Computed properties of Na2CdSiS4 (I-42m)

Na2CdSiS4 was modelled from Ag2CdSiS4 (I-42m; itself a constructed crystal) by replacing Ag by Na.

The geometry is from PBEsol (VASP, 520 eV cutoff) under symmetry constraints. Single-point runs followed with the hybrid HSE06 (Quantum ESPRESSO). Values from the machine-learned potential PET-MAD-S 1.6 follow a separate relaxation.

Computing times, on virtual CPUs of a shared Intel Xeon server
Method | k-points | One run
PBEsol (VASP) | 6×6×6 | not given
r2SCAN (GPAW) | 6×6×6 | 2.9 min on 6 CPUs
MN15-L (VASP) | 6×6×6 | not given
LC-ωPBE (VASP) | 3×3×3 | not given
HSE06 (Quantum ESPRESSO) | 3×3×3 | not given
PET-MAD-S 1.6 | n/a | under 1 s on 1 CPU
One run is the wall time to compute the 8-atom cell from scratch, at fixed geometry with those k-points, plus any analysis of its bands, orbitals and charges, which differs between methods.

The HSE06 k-mesh misses a band edge, which was reached by a step of 0.26 eV along the PBEsol bands. The formation energy's elemental references include the S8 molecule.

{"space_group": "I-42m (No. 121)", "abc_angstrom": [5.469, 5.469, 12.808], "angles": [90, 90, 90], "sites": [["Si", "2b", 0, 0, 0.5], ["S", "8i", 0.2827, 0.2827, 0.103], ["Na", "4d", 0, 0.5, 0.25], ["Cd", "2a", 0, 0, 0]]}

Na has 4 S at 2.71 Å; Cd has 4 S at 2.55 Å; Si has 4 S at 2.14 Å.

Property | Method and value
Band gap (eV) | PBEsol gives 1.81, HSE06 gives 2.92
Formation energy (eV/atom) | PBEsol gives −0.876, PET-MAD-S 1.6 gives −1.067
Volume per atom (Å³) | PBEsol gives 23.94, PET-MAD-S 1.6 gives 24.15
Mean static permittivity | PBEsol gives 7.1
Bulk modulus (GPa) | PBEsol gives 41, PET-MAD-S 1.6 gives 42
Harmonic-mean electron mass (m_e) | PBEsol gives 0.261

In PBEsol the gap is indirect; the valence edge is mainly S p; the conduction edge is mainly S s and Cd s. LC-ωPBE typically makes a semiconductor's gap 4.5 eV too wide. The hybrid LC-ωPBE in the program VASP disagrees on the band gap, giving 8.17 eV.

At 0 K, PBEsol finds no imaginary vibration at the zone centre.